Relaxed structures from a DFT study of Sb on Al's site in GaAl7N8 (Cm)

They can include metastable forms and reference structures, such as a clean host or a free molecule. Learned potentials proposed many of the starting structures, and made any amorphous part.

A periodic cell (Al27Ga4N32Sb, charge +2), relaxed in HSE06:
64
Lattice="-5.0094 -6.2314 -5.3961 5.0094 -6.2314 5.3961 -5.0098 -6.2314 5.3975" pbc="T T T"
Al -5.007 -7.786 -2.697
N -4.381 -9.343 -1.85
Al -2.486 -9.357 -1.814
N -4.416 -6.225 -1.8
Al -2.528 -6.283 -1.746
N -6.928 -9.283 -0.037
Ga -4.923 -9.316 -0.021
N -1.928 -9.349 0.002
Al -0.047 -9.297 -0.028
Al -5.001 -6.222 0.013
N -1.946 -6.233 0.017
Ga 0.001 -6.224 0.007
N -1.895 -3.112 0.021
Al 0.01 -3.121 0.011
Sb -7.501 -10.905 0.912
N -4.439 -10.932 0.92
Al -2.519 -10.9 0.906
N 0.538 -10.878 0.92
Al -2.499 -7.79 0.916
N 0.616 -7.828 0.917
N -4.391 -7.75 0.926
Al -2.501 -4.67 0.91
N 0.617 -4.644 0.922
N 0.615 -1.576 0.919
N -6.909 -14.01 2.701
Al -5.005 -14.014 2.7
N -1.893 -14.014 2.701
Al -4.924 -10.905 2.735
N -1.925 -10.9 2.698
Al -5.006 -7.79 2.701
N -1.891 -7.802 2.701
Al 0.006 -7.796 2.698
N -1.899 -4.668 2.713
Al 0.008 -4.672 2.696
N -6.876 -10.908 2.782
Al -0.049 -10.902 2.761
Al -2.528 -15.561 3.527
Al -2.502 -6.248 3.526
N -4.419 -15.578 3.602
N -4.383 -12.471 3.571
Al -2.49 -12.467 3.603
N 0.627 -9.353 3.559
N -4.415 -9.337 3.607
Al -2.514 -9.341 3.6
N -4.387 -6.229 3.566
N 0.596 -6.235 3.584
Al 2.496 -6.22 3.579
Al 2.508 -9.293 3.654
N -1.895 -12.455 5.397
N -1.947 -9.354 5.392
Ga -0.001 -9.356 5.404
N -1.874 -6.291 5.364
Al 0.088 -6.258 5.38
Ga 4.949 -6.287 5.358
N 3.026 -6.228 5.394
Al -2.514 -13.95 6.32
Al -2.5 -10.908 6.3
N 0.62 -10.933 6.322
Al -2.515 -7.854 6.323
N 0.616 -7.77 6.321
Al 2.506 -7.794 6.312
N -1.9 -14.021 8.097
N -1.896 -10.908 8.093
Al -0.001 -10.905 8.093

A periodic cell (Al27Ga4N32Sb, charge +1, net moment 1 μB), relaxed in HSE06:
64
Lattice="-5.0094 -6.2314 -5.3961 5.0094 -6.2314 5.3961 -5.0098 -6.2314 5.3975" pbc="T T T"
Al -4.995 -7.766 -2.703
N -4.39 -9.331 -1.853
Al -2.497 -9.332 -1.832
N -4.414 -6.202 -1.805
Al -2.511 -6.235 -1.765
N -6.95 -9.33 -0.009
Ga -4.959 -9.332 -0.016
N -1.956 -9.323 -0.029
Al -0.072 -9.273 -0.042
N -1.952 -6.224 0.016
Ga -0.004 -6.211 0
N -1.886 -3.084 0.041
N -4.422 -10.935 0.919
Al -2.501 -10.884 0.897
N 0.39 -10.819 0.902
Al -2.517 -7.783 0.89
N 0.617 -7.81 0.903
N -4.406 -7.748 0.915
Al -2.495 -4.653 0.903
N 0.62 -4.628 0.911
N 0.624 -1.554 0.91
Sb -7.547 -11.013 0.962
N -6.903 -13.989 2.688
Al -5 -13.999 2.692
N -1.883 -14.009 2.715
Al -4.912 -10.883 2.745
N -1.942 -10.894 2.709
Al -0.064 -10.879 2.742
Al -5 -7.777 2.697
N -1.886 -7.811 2.655
Al 0.011 -7.784 2.683
N -1.894 -4.66 2.7
Al 0.011 -4.661 2.686
N -6.806 -10.848 2.895
Al -2.48 -6.258 3.504
N -4.417 -15.561 3.592
Al -2.519 -15.565 3.555
N -4.372 -12.464 3.572
Al -2.487 -12.462 3.609
N -4.391 -9.308 3.609
Al -2.503 -9.326 3.596
N 0.631 -9.336 3.559
N -4.378 -6.215 3.559
N 0.624 -6.221 3.553
Al 2.509 -6.207 3.567
Al 2.524 -9.276 3.668
N -1.778 -6.39 5.242
N -1.895 -12.462 5.403
Al 0.008 -12.446 5.401
N -1.941 -9.363 5.392
Al -4.993 -9.329 5.404
Ga 0.003 -9.341 5.402
Al 0.109 -6.262 5.355
N 3.018 -6.225 5.384
Ga 4.947 -6.249 5.362
Al -2.508 -13.981 6.313
Al -2.495 -10.908 6.295
N 0.624 -10.925 6.315
Al -2.49 -7.821 6.287
N 0.638 -7.766 6.322
Al 2.518 -7.779 6.326
N -1.891 -14.005 8.096
N -1.887 -10.889 8.086
Al 0.009 -10.89 8.089

A periodic cell (Al27Ga4N32Sb), relaxed in HSE06:
64
Lattice="-5.0094 -6.2314 -5.3961 5.0094 -6.2314 5.3961 -5.0098 -6.2314 5.3975" pbc="T T T"
Al -4.991 -7.757 -2.712
N -4.39 -9.33 -1.888
Al -2.512 -9.315 -1.856
N -4.4 -6.197 -1.808
Al -2.485 -6.225 -1.772
Al -2.455 -3.095 -1.766
N -2.029 -9.211 -0.083
N -6.829 -9.283 -0.045
Ga -4.864 -9.34 -0.01
Al -0.142 -9.295 -0.036
N -1.941 -6.2 0.018
N -1.883 -3.115 0.025
Sb -7.562 -10.942 0.924
N -4.294 -10.923 0.914
Al -2.261 -10.878 0.898
N -0.252 -10.855 0.906
N 0.632 -7.844 0.898
N -4.399 -7.719 0.933
Al -2.525 -7.744 0.905
Al -2.496 -4.655 0.912
N 0.629 -4.634 0.908
N 0.638 -1.548 0.903
N -6.9 -13.98 2.677
Al -5.001 -14.017 2.7
N -1.881 -14.003 2.698
Al -4.84 -10.894 2.709
Al -0.133 -10.893 2.736
Al -4.999 -7.769 2.704
N -1.88 -7.8 2.684
Al 0.021 -7.806 2.679
N -1.893 -4.66 2.704
Al 0.009 -4.664 2.682
N -6.737 -10.893 2.816
N -2.021 -10.891 2.833
N 0.648 -9.364 3.545
N 0.608 -6.231 3.535
Al 2.489 -6.233 3.543
N -4.402 -15.572 3.614
Al -2.491 -15.556 3.57
N -4.379 -12.492 3.58
Al -2.505 -12.477 3.632
N -4.405 -9.298 3.617
Al -2.526 -9.312 3.627
N -4.358 -6.217 3.577
Al -2.451 -6.242 3.564
N -1.721 -6.317 5.324
N 2.943 -6.316 5.327
Ga -5.004 -12.459 5.402
N -1.891 -12.46 5.416
Al 0.011 -12.444 5.399
Al -4.99 -9.329 5.405
N -1.937 -9.339 5.411
Ga 0.009 -9.346 5.391
Ga 4.895 -6.254 5.363
Al 0.182 -6.232 5.38
Al -2.48 -14.002 6.297
Al -2.486 -10.901 6.298
N 0.623 -10.925 6.323
Al -2.47 -7.788 6.288
N 0.63 -7.787 6.333
Al 2.502 -7.81 6.309
N -1.888 -14.026 8.081
N -1.88 -10.895 8.092
Al 0.021 -10.896 8.107

A periodic cell (Al27Ga4N32Sb, charge -1, net moment 1 μB), relaxed in HSE06:
64
Lattice="-5.0094 -6.2314 -5.3961 5.0094 -6.2314 5.3961 -5.0098 -6.2314 5.3975" pbc="T T T"
Al -5.001 -7.765 -2.699
N -4.38 -9.335 -1.884
Al -7.503 -9.35 -1.768
Al -2.504 -9.307 -1.848
N -4.423 -6.211 -1.784
Al -2.499 -6.182 -1.841
Al -2.45 -3.093 -1.78
N -2.013 -9.212 -0.08
Ga -4.882 -9.334 0.002
Al -0.12 -9.306 -0.038
N -6.798 -9.229 -0.022
N -1.949 -6.195 -0.013
N -1.886 -3.109 0.024
Sb -7.686 -11.064 0.826
N -4.281 -10.923 0.913
Al -2.265 -10.872 0.912
N -0.26 -10.856 0.92
N 0.632 -7.84 0.897
N -4.382 -7.713 0.945
Al -2.516 -7.736 0.891
Al -2.493 -4.655 0.902
N 0.625 -4.638 0.905
N 0.619 -1.565 0.906
N -6.892 -13.983 2.683
Al -4.999 -14.01 2.696
N -1.888 -14.014 2.713
Al -4.868 -10.881 2.701
Al -0.118 -10.906 2.745
Al -4.997 -7.771 2.704
N -1.878 -7.795 2.669
Al 0.019 -7.801 2.678
N -1.884 -4.657 2.692
Al 0.012 -4.662 2.682
N -2.011 -10.89 2.846
N -6.731 -10.844 2.82
N 0.643 -9.359 3.549
N 0.625 -6.227 3.527
Al 2.499 -6.226 3.549
N -4.411 -15.561 3.602
N -4.376 -12.483 3.574
Al -2.502 -12.477 3.641
N -4.391 -9.29 3.618
Al -2.516 -9.305 3.63
N -4.37 -6.222 3.572
Al -2.454 -6.23 3.569
N -1.671 -6.409 5.272
N 2.945 -6.312 5.338
Ga -5.015 -12.46 5.389
Al 0.006 -12.45 5.413
N -1.896 -12.445 5.431
Al -4.996 -9.337 5.397
N -1.941 -9.34 5.422
Ga 0.003 -9.339 5.397
Ga 4.894 -6.259 5.367
Al 0.194 -6.238 5.376
Al -2.471 -14.004 6.304
Al -2.491 -10.895 6.304
N 0.623 -10.922 6.325
Al -2.477 -7.772 6.3
N 0.646 -7.79 6.336
Al 2.511 -7.813 6.323
N -1.884 -14.009 8.091
N -1.877 -10.888 8.097
Al 0.024 -10.891 8.11

A periodic cell (Al27Ga4N32Sb, charge -2), relaxed in HSE06:
64
Lattice="-5.0094 -6.2314 -5.3961 5.0094 -6.2314 5.3961 -5.0098 -6.2314 5.3975" pbc="T T T"
Al -5.034 -7.8 -2.667
N -4.335 -9.366 -1.896
Al -7.472 -9.303 -1.805
Al -2.477 -9.333 -1.82
Al -2.531 -6.229 -1.84
Al -2.45 -3.11 -1.778
N -4.468 -6.258 -1.723
N -6.682 -8.922 -0.25
N -1.976 -9.239 -0.051
Ga -4.906 -9.321 -0.006
Al -0.065 -9.339 -0.004
Ga -0.013 -6.25 -0.002
N -1.956 -6.225 0.006
N -1.909 -3.121 0.024
Al -0.01 -3.134 0.015
N -4.29 -10.925 0.924
Al -2.267 -10.886 0.919
N -0.239 -10.9 0.94
Al -2.498 -7.762 0.914
N 0.635 -7.848 0.914
Al -2.502 -4.676 0.901
N 0.608 -4.657 0.914
N 0.579 -1.623 0.93
N -4.347 -7.722 0.995
Sb -7.747 -11.187 1.101
N -1.909 -13.977 2.628
N -6.861 -14.028 2.722
Al -4.983 -14.032 2.715
Al -4.843 -10.895 2.725
Al -4.985 -7.784 2.729
N -1.864 -7.806 2.695
Al 0.027 -7.821 2.69
N -1.889 -4.661 2.693
Al 0.01 -4.674 2.692
Al -0.132 -10.953 2.779
N -6.688 -10.884 2.944
N -2.018 -10.888 2.858
N 0.625 -6.243 3.534
Al 2.498 -6.24 3.537
N -4.384 -15.588 3.621
N -4.355 -12.505 3.589
N 0.639 -9.39 3.561
N -4.383 -9.301 3.645
N -4.353 -6.227 3.609
Al -2.436 -6.234 3.582
Al -2.481 -12.494 3.664
Al -2.512 -9.303 3.664
N -1.698 -6.382 5.275
N 2.943 -6.31 5.318
Ga -0.02 -9.35 5.417
Ga 4.89 -6.31 5.399
Al 0.153 -6.227 5.381
Al -0.033 -12.491 5.457
N -1.922 -12.381 5.467
N -1.96 -9.306 5.457
Al -2.458 -14.013 6.275
Al -2.507 -10.863 6.33
N 0.617 -10.937 6.339
N 0.626 -7.787 6.333
Al 2.489 -7.808 6.285
Al -2.517 -7.707 6.352
N -1.877 -14.029 8.091
N -1.863 -10.905 8.113
Al 0.035 -10.906 8.127

A periodic cell (Al27Ga4N32Sb, charge -3, net moment 1 μB), relaxed in HSE06:
64
Lattice="-5.0094 -6.2314 -5.3961 5.0094 -6.2314 5.3961 -5.0098 -6.2314 5.3975" pbc="T T T"
Al -5.033 -7.807 -2.665
N -4.332 -9.373 -1.9
Al -2.532 -6.203 -1.858
Al -7.479 -9.321 -1.794
Al -2.478 -9.323 -1.832
Al -2.463 -3.146 -1.819
N -4.475 -6.27 -1.714
N -6.66 -8.915 -0.26
N -1.988 -9.226 -0.064
Ga -4.894 -9.334 -0.006
Al -0.076 -9.326 -0.007
N -1.964 -6.223 0.005
Ga -0.023 -6.243 -0.01
N -1.913 -3.123 0.012
Al -0.015 -3.135 0.002
N -4.266 -10.931 0.924
Al -2.265 -10.89 0.918
N -0.298 -10.882 0.929
Al -2.503 -7.755 0.912
N 0.615 -7.834 0.916
Al -2.506 -4.673 0.895
N 0.601 -4.656 0.909
N 0.576 -1.629 0.931
N -4.35 -7.731 0.992
Sb -7.905 -11.069 1.096
N -1.903 -13.991 2.633
N -6.87 -14.011 2.712
Al -4.985 -14.02 2.713
Al -4.825 -10.908 2.73
Al -4.985 -7.795 2.724
N -1.872 -7.802 2.686
Al 0.016 -7.81 2.704
N -1.889 -4.664 2.688
Al 0.009 -4.677 2.689
Al -0.088 -10.937 2.77
N -2 -10.894 2.87
N -6.626 -10.907 2.993
N 0.643 -6.233 3.526
Al 2.51 -6.246 3.541
N -4.398 -15.582 3.615
N -4.328 -12.518 3.599
N 0.615 -9.364 3.599
N -4.362 -9.298 3.642
N -4.364 -6.235 3.584
Al -2.439 -6.226 3.616
Al -2.46 -12.503 3.671
Al -2.493 -9.303 3.668
N -1.645 -6.45 5.25
N 2.956 -6.319 5.317
Ga -0.033 -9.331 5.435
Ga 4.926 -6.296 5.394
Al 0.157 -6.24 5.384
Al -0.038 -12.499 5.463
N -1.927 -12.4 5.486
N -1.971 -9.317 5.473
Al -2.474 -14.05 6.289
Al -2.514 -10.873 6.332
N 0.611 -10.936 6.337
Al 2.504 -7.814 6.284
Al -2.514 -7.68 6.333
N 0.648 -7.79 6.353
N -1.872 -14.035 8.094
N -1.862 -10.902 8.112
Al 0.033 -10.908 8.124

A periodic cell (Al27Ga4N32Sb, charge -4), relaxed in HSE06:
64
Lattice="-5.0094 -6.2314 -5.3961 5.0094 -6.2314 5.3961 -5.0098 -6.2314 5.3975" pbc="T T T"
Al -5.055 -7.837 -2.675
Al -2.445 -3.207 -1.923
N -4.35 -9.379 -1.84
N -4.425 -6.288 -1.755
Al -2.479 -9.342 -1.746
Al -2.498 -6.279 -1.75
N -1.92 -3.14 -0.066
Al -4.939 -12.443 0.04
Ga -4.984 -9.449 0.042
N -1.908 -9.297 0.012
Al -5.065 -6.303 0.048
Ga -0.019 -6.243 0.008
Al -0.027 -3.119 0
Ga -0.026 -0.066 -0.014
N -1.959 -6.296 0.058
Sb -7.282 -10.355 0.464
Al -2.498 -4.695 0.843
N 0.579 -4.627 0.934
N 0.638 -1.614 0.93
N -4.128 -11.041 1.008
Al -2.196 -10.977 0.989
N -0.071 -10.956 0.976
N -4.376 -7.803 0.962
Al -2.505 -7.827 0.962
N 0.593 -7.805 0.957
N -1.88 -14.008 2.41
N -1.887 -4.687 2.602
N -6.901 -14.042 2.732
Al -4.999 -14.027 2.695
Al -4.879 -10.991 2.741
Al -4.99 -7.814 2.714
N -1.893 -7.825 2.747
Al -0.005 -7.823 2.725
Al -0.018 -4.671 2.715
Al -0.072 -10.964 2.783
N -1.939 -10.981 2.923
N -6.709 -11.046 2.999
Al -2.514 -15.531 3.459
N -4.451 -15.587 3.551
N -4.309 -12.571 3.634
N 0.638 -9.388 3.559
N -4.391 -9.346 3.629
N -4.361 -6.245 3.562
N 0.592 -6.237 3.576
Al 2.489 -6.227 3.561
Al -2.506 -9.383 3.665
Al -2.458 -6.187 3.652
Al -2.402 -12.717 3.775
N -1.823 -14.482 4.774
N 3.04 -6.306 5.282
Al -4.978 -15.613 5.417
Ga -0.01 -9.382 5.397
N -1.788 -6.412 5.377
N -1.944 -9.313 5.453
N -1.895 -12.222 5.586
Al 2.47 -7.81 6.151
Al -2.509 -13.881 6.32
N 0.629 -10.963 6.313
Al -2.487 -7.771 6.341
N 0.603 -7.809 6.3
Al -2.543 -10.783 6.386
N -1.875 -13.999 8.109
N -1.889 -10.88 8.148
Al 0.014 -10.924 8.095

A periodic cell (Al27Ga4N32Sb, charge +2), relaxed in DD-RSH-CAM:
64
Lattice="-5.0094 -6.2314 -5.3961 5.0094 -6.2314 5.3961 -5.0098 -6.2314 5.3975" pbc="T T T"
Al -5.007 -7.787 -2.697
N -4.379 -9.343 -1.852
Al -2.486 -9.357 -1.814
N -4.417 -6.226 -1.8
Al -2.529 -6.284 -1.747
N -6.929 -9.284 -0.036
Ga -4.921 -9.316 -0.021
N -1.927 -9.349 0.002
Al -0.045 -9.298 -0.028
Al -5.001 -6.222 0.014
N -1.948 -6.233 0.016
Ga 0.002 -6.224 0.006
N -1.896 -3.112 0.021
Al 0.01 -3.121 0.011
Sb -7.502 -10.903 0.912
N -4.438 -10.934 0.921
Al -2.518 -10.901 0.906
N 0.54 -10.877 0.921
Al -2.5 -7.788 0.916
N 0.617 -7.829 0.918
N -4.391 -7.748 0.927
Al -2.502 -4.67 0.91
N 0.617 -4.642 0.923
N 0.615 -1.579 0.92
N -6.909 -14.01 2.701
Al -5.005 -14.013 2.7
N -1.893 -14.015 2.701
Al -4.924 -10.906 2.735
N -1.923 -10.9 2.698
Al -5.006 -7.79 2.7
N -1.892 -7.802 2.701
Al 0.006 -7.796 2.698
N -1.899 -4.668 2.713
Al 0.008 -4.671 2.696
N -6.877 -10.908 2.78
Al -0.048 -10.902 2.761
Al -2.528 -15.561 3.528
Al -2.502 -6.247 3.525
N -4.419 -15.578 3.601
N -4.382 -12.471 3.568
Al -2.49 -12.467 3.603
N 0.628 -9.353 3.557
N -4.415 -9.338 3.606
Al -2.515 -9.341 3.6
N -4.385 -6.23 3.563
N 0.596 -6.235 3.584
Al 2.495 -6.22 3.58
Al 2.508 -9.293 3.653
N -1.897 -12.456 5.397
N -1.949 -9.353 5.392
Ga 0 -9.355 5.405
N -1.875 -6.289 5.366
Al 0.089 -6.257 5.382
Ga 4.951 -6.287 5.359
N 3.025 -6.228 5.394
Al -2.515 -13.951 6.321
Al -2.501 -10.907 6.3
N 0.619 -10.934 6.323
Al -2.516 -7.854 6.323
N 0.617 -7.768 6.322
Al 2.506 -7.793 6.312
N -1.899 -14.02 8.098
N -1.896 -10.908 8.093
Al -0.001 -10.906 8.093

A periodic cell (Al27Ga4N32Sb, charge +1, net moment 1 μB), relaxed in DD-RSH-CAM:
64
Lattice="-5.0094 -6.2314 -5.3961 5.0094 -6.2314 5.3961 -5.0098 -6.2314 5.3975" pbc="T T T"
Al -4.995 -7.767 -2.703
N -4.39 -9.331 -1.853
Al -2.497 -9.331 -1.832
N -4.417 -6.202 -1.805
Al -2.512 -6.232 -1.77
N -6.957 -9.348 0.001
Ga -4.957 -9.334 -0.014
N -1.955 -9.323 -0.028
Al -0.072 -9.272 -0.042
N -1.954 -6.223 0.012
Ga -0.003 -6.21 -0.001
N -1.887 -3.083 0.04
N -4.421 -10.937 0.921
Al -2.5 -10.884 0.898
N 0.394 -10.813 0.902
Al -2.518 -7.782 0.888
N 0.616 -7.81 0.903
N -4.407 -7.748 0.915
Al -2.497 -4.654 0.901
N 0.621 -4.627 0.911
N 0.623 -1.556 0.911
Sb -7.554 -11.025 0.971
N -6.902 -13.989 2.688
Al -4.998 -13.998 2.691
N -1.884 -14.012 2.719
Al -4.912 -10.882 2.744
N -1.94 -10.893 2.709
Al -0.063 -10.878 2.741
Al -4.999 -7.776 2.697
N -1.887 -7.81 2.652
Al 0.012 -7.784 2.682
N -1.893 -4.661 2.697
Al 0.012 -4.66 2.685
N -6.805 -10.842 2.891
Al -2.478 -6.258 3.501
N -4.417 -15.561 3.591
Al -2.52 -15.569 3.559
N -4.371 -12.462 3.569
Al -2.487 -12.462 3.609
N -4.39 -9.308 3.609
Al -2.503 -9.325 3.596
N 0.632 -9.335 3.557
N -4.376 -6.215 3.557
N 0.625 -6.221 3.552
Al 2.509 -6.207 3.568
Al 2.525 -9.273 3.667
N -1.774 -6.385 5.237
N -1.897 -12.466 5.404
Al 0.008 -12.446 5.403
N -1.944 -9.36 5.393
Al -4.993 -9.329 5.404
Ga 0.004 -9.34 5.403
Al 0.112 -6.262 5.354
N 3.018 -6.225 5.386
Ga 4.949 -6.248 5.363
Al -2.509 -13.986 6.315
Al -2.495 -10.907 6.294
N 0.623 -10.926 6.315
Al -2.491 -7.816 6.287
N 0.639 -7.764 6.322
Al 2.518 -7.779 6.327
N -1.889 -14.003 8.097
N -1.888 -10.889 8.087
Al 0.009 -10.891 8.089

A periodic cell (Al27Ga4N32Sb), relaxed in DD-RSH-CAM:
64
Lattice="-5.0094 -6.2314 -5.3961 5.0094 -6.2314 5.3961 -5.0098 -6.2314 5.3975" pbc="T T T"
Al -4.992 -7.758 -2.712
N -4.388 -9.329 -1.89
Al -2.512 -9.314 -1.857
N -4.403 -6.197 -1.808
Al -2.488 -6.226 -1.773
Al -2.455 -3.095 -1.768
N -2.032 -9.208 -0.084
N -6.826 -9.284 -0.045
Ga -4.857 -9.337 -0.011
Al -0.146 -9.298 -0.033
N -1.943 -6.199 0.016
N -1.884 -3.116 0.024
Sb -7.55 -10.941 0.922
N -4.297 -10.924 0.915
Al -2.259 -10.88 0.899
N -0.265 -10.852 0.907
N 0.63 -7.846 0.898
N -4.398 -7.717 0.935
Al -2.526 -7.742 0.904
Al -2.497 -4.656 0.912
N 0.628 -4.632 0.909
N 0.636 -1.548 0.904
N -6.899 -13.979 2.676
Al -4.999 -14.015 2.699
N -1.882 -14.004 2.698
Al -4.838 -10.895 2.71
Al -0.134 -10.892 2.731
Al -4.997 -7.768 2.704
N -1.881 -7.8 2.684
Al 0.021 -7.807 2.678
N -1.891 -4.659 2.704
Al 0.011 -4.664 2.682
N -6.735 -10.894 2.813
N -2.021 -10.891 2.836
N 0.647 -9.365 3.543
N 0.609 -6.232 3.535
Al 2.489 -6.234 3.544
N -4.405 -15.572 3.614
Al -2.493 -15.557 3.571
N -4.377 -12.491 3.579
Al -2.505 -12.476 3.631
N -4.405 -9.298 3.617
Al -2.526 -9.313 3.628
N -4.358 -6.217 3.577
Al -2.451 -6.242 3.563
N -1.717 -6.318 5.325
N 2.942 -6.318 5.327
Ga -5.002 -12.459 5.401
N -1.892 -12.461 5.418
Al 0.011 -12.444 5.401
Al -4.989 -9.329 5.405
N -1.938 -9.338 5.412
Ga 0.011 -9.346 5.392
Al 0.186 -6.234 5.38
Ga 4.895 -6.248 5.366
Al -2.482 -14.003 6.298
Al -2.488 -10.9 6.298
N 0.622 -10.926 6.325
Al -2.472 -7.79 6.289
N 0.631 -7.787 6.334
Al 2.501 -7.81 6.308
N -1.887 -14.027 8.08
N -1.881 -10.895 8.092
Al 0.021 -10.898 8.108

A periodic cell (Al27Ga4N32Sb, charge -1, net moment 1 μB), relaxed in DD-RSH-CAM:
64
Lattice="-5.0094 -6.2314 -5.3961 5.0094 -6.2314 5.3961 -5.0098 -6.2314 5.3975" pbc="T T T"
Al -5.002 -7.766 -2.7
N -4.378 -9.334 -1.887
Al -7.504 -9.351 -1.767
Al -2.504 -9.306 -1.849
N -4.426 -6.21 -1.784
Al -2.501 -6.182 -1.841
Al -2.449 -3.095 -1.782
N -2.017 -9.21 -0.08
Ga -4.877 -9.331 0.001
Al -0.126 -9.307 -0.035
N -6.798 -9.231 -0.02
N -1.952 -6.195 -0.014
N -1.887 -3.11 0.023
Sb -7.673 -11.063 0.824
N -4.286 -10.926 0.914
Al -2.264 -10.872 0.912
N -0.271 -10.85 0.922
N 0.632 -7.842 0.897
N -4.38 -7.71 0.947
Al -2.517 -7.734 0.891
Al -2.493 -4.656 0.902
N 0.626 -4.635 0.905
N 0.618 -1.566 0.907
N -6.891 -13.983 2.682
Al -4.997 -14.01 2.696
N -1.889 -14.016 2.712
Al -4.867 -10.882 2.704
Al -0.122 -10.905 2.741
Al -4.995 -7.77 2.704
N -1.879 -7.794 2.671
Al 0.019 -7.802 2.677
N -1.882 -4.658 2.693
Al 0.015 -4.662 2.68
N -2.012 -10.89 2.847
N -6.73 -10.846 2.816
N 0.643 -9.36 3.547
N 0.627 -6.228 3.527
N -4.413 -15.561 3.604
N -4.374 -12.483 3.571
Al -2.502 -12.477 3.64
N -4.391 -9.29 3.618
Al -2.517 -9.307 3.631
N -4.37 -6.222 3.571
Al -2.454 -6.229 3.571
Al 2.5 -6.228 3.55
N -1.669 -6.407 5.275
N 2.945 -6.313 5.338
Ga -5.014 -12.459 5.389
Al 0.005 -12.45 5.414
N -1.898 -12.446 5.431
Al -4.997 -9.336 5.398
N -1.943 -9.339 5.423
Ga 0.005 -9.339 5.397
Ga 4.895 -6.252 5.371
Al 0.197 -6.242 5.375
Al -2.471 -14.005 6.304
Al -2.491 -10.894 6.303
N 0.624 -10.924 6.327
Al -2.478 -7.773 6.3
N 0.648 -7.789 6.338
Al 2.511 -7.813 6.322
N -1.883 -14.011 8.09
N -1.878 -10.889 8.097
Al 0.024 -10.892 8.111

A periodic cell (Al27Ga4N32Sb, charge -2), relaxed in DD-RSH-CAM:
64
Lattice="-5.0094 -6.2314 -5.3961 5.0094 -6.2314 5.3961 -5.0098 -6.2314 5.3975" pbc="T T T"
Al -5.034 -7.798 -2.669
N -4.334 -9.364 -1.899
Al -7.471 -9.299 -1.806
Al -2.477 -9.333 -1.821
Al -2.531 -6.233 -1.835
Al -2.448 -3.112 -1.778
N -4.469 -6.256 -1.723
N -6.682 -8.912 -0.255
N -1.981 -9.238 -0.051
Ga -4.905 -9.315 -0.01
Al -0.071 -9.339 -0.003
N -1.957 -6.225 0.01
Ga -0.011 -6.249 -0.001
N -1.91 -3.122 0.024
Al -0.01 -3.133 0.016
N -4.295 -10.926 0.924
Al -2.266 -10.886 0.918
N -0.245 -10.895 0.941
Al -2.499 -7.761 0.915
N 0.635 -7.849 0.915
Al -2.502 -4.676 0.904
N 0.609 -4.654 0.915
N 0.579 -1.624 0.928
N -4.346 -7.718 0.996
Sb -7.73 -11.198 1.106
N -1.909 -13.975 2.625
N -6.861 -14.029 2.722
Al -4.983 -14.032 2.715
Al -4.845 -10.897 2.726
Al -4.984 -7.783 2.728
N -1.865 -7.807 2.696
Al 0.027 -7.821 2.689
N -1.887 -4.661 2.696
Al 0.012 -4.673 2.691
Al -0.135 -10.951 2.775
N -6.69 -10.89 2.946
N -2.018 -10.888 2.857
N 0.625 -6.243 3.534
Al 2.498 -6.242 3.539
N -4.385 -15.587 3.622
N -4.354 -12.504 3.587
N 0.639 -9.39 3.559
N -4.384 -9.302 3.644
N -4.352 -6.227 3.608
Al -2.435 -6.234 3.584
Al -2.482 -12.492 3.662
Al -2.513 -9.306 3.663
N -1.697 -6.389 5.278
N 2.942 -6.311 5.318
Ga -0.017 -9.35 5.418
Ga 4.888 -6.305 5.402
Al 0.154 -6.23 5.381
Al -0.033 -12.489 5.457
N -1.923 -12.379 5.466
N -1.961 -9.31 5.456
Al -2.457 -14.01 6.272
Al -2.506 -10.864 6.329
N 0.618 -10.939 6.342
N 0.628 -7.786 6.335
Al 2.489 -7.807 6.284
Al -2.517 -7.715 6.351
N -1.876 -14.03 8.09
N -1.864 -10.906 8.113
Al 0.035 -10.906 8.129

A periodic cell (Al27Ga4N32Sb, charge -3, net moment 1 μB), relaxed in DD-RSH-CAM:
64
Lattice="-5.0094 -6.2314 -5.3961 5.0094 -6.2314 5.3961 -5.0098 -6.2314 5.3975" pbc="T T T"
Al -5.033 -7.806 -2.667
N -4.331 -9.371 -1.903
Al -2.531 -6.206 -1.853
Al -7.477 -9.318 -1.794
Al -2.478 -9.323 -1.833
Al -2.462 -3.146 -1.819
N -4.476 -6.269 -1.714
N -6.66 -8.907 -0.264
N -1.992 -9.225 -0.064
Ga -4.893 -9.329 -0.008
Al -0.08 -9.326 -0.005
N -1.965 -6.223 0.009
Ga -0.02 -6.242 -0.01
N -1.913 -3.123 0.013
Al -0.015 -3.134 0.003
N -4.269 -10.932 0.924
Al -2.264 -10.89 0.917
N -0.3 -10.879 0.93
Al -2.504 -7.755 0.913
N 0.615 -7.836 0.917
Al -2.505 -4.673 0.898
N 0.602 -4.654 0.91
N 0.576 -1.629 0.93
N -4.349 -7.727 0.993
Sb -7.895 -11.075 1.101
N -1.902 -13.989 2.631
N -6.869 -14.012 2.712
Al -4.984 -14.02 2.713
Al -4.829 -10.908 2.73
Al -4.983 -7.793 2.724
N -1.873 -7.803 2.686
Al 0.015 -7.811 2.703
N -1.887 -4.664 2.69
Al 0.012 -4.676 2.688
Al -0.092 -10.936 2.768
N -2 -10.894 2.869
N -6.628 -10.911 2.996
N 0.643 -6.233 3.526
Al 2.509 -6.247 3.543
N -4.398 -15.582 3.615
N -4.327 -12.517 3.596
N 0.616 -9.363 3.596
N -4.363 -9.299 3.641
N -4.364 -6.235 3.584
Al -2.438 -6.226 3.617
Al -2.461 -12.501 3.669
Al -2.495 -9.306 3.667
N -1.646 -6.457 5.251
N 2.955 -6.32 5.317
Ga -0.03 -9.331 5.434
Ga 4.924 -6.293 5.396
Al 0.155 -6.242 5.384
Al -0.039 -12.498 5.462
N -1.928 -12.398 5.484
N -1.972 -9.322 5.47
Al -2.473 -14.048 6.287
Al -2.514 -10.874 6.331
N 0.613 -10.938 6.34
Al 2.503 -7.813 6.284
Al -2.513 -7.688 6.332
N 0.65 -7.789 6.354
N -1.871 -14.035 8.093
N -1.863 -10.903 8.113
Al 0.033 -10.908 8.125
